Relaxed structures from a DFT study of a free-standing 3.04 nm thick (110) film of Ta (Im-3m); 13 atomic layers

They can include metastable forms, forms that only their symmetry keeps from distorting, and reference structures, such as a clean host or a free molecule. Many lattices were held, and may come from another functional.

A film (13 Ta atoms), relaxed in PBEsol:
13
Lattice="2.8655 0 0 -0.9551 2.7016 0 0 0 43.1" pbc="T T F"
Ta 0 0 7.824
Ta 0.955 1.351 10.019
Ta 0 0 12.326
Ta 0.955 1.351 14.627
Ta 0 0 16.93
Ta 0.955 1.351 19.24
Ta 0 0 21.55
Ta 0.955 1.351 23.86
Ta 0 0 26.17
Ta 0.955 1.351 28.473
Ta 0 0 30.774
Ta 0.955 1.351 33.081
Ta 0 0 35.276

A film (13 Ta atoms), relaxed in r2SCAN:
13
Lattice="2.8655 0 0 -0.9551 2.7016 0 0 0 43.1" pbc="T T F"
Ta 0 0 7.627
Ta 0.955 1.351 9.858
Ta 0 0 12.198
Ta 0.955 1.351 14.533
Ta 0 0 16.872
Ta 0.955 1.351 19.212
Ta 0 0 21.55
Ta 0.955 1.351 23.888
Ta 0 0 26.228
Ta 0.955 1.351 28.567
Ta 0 0 30.902
Ta 0.955 1.351 33.242
Ta 0 0 35.473
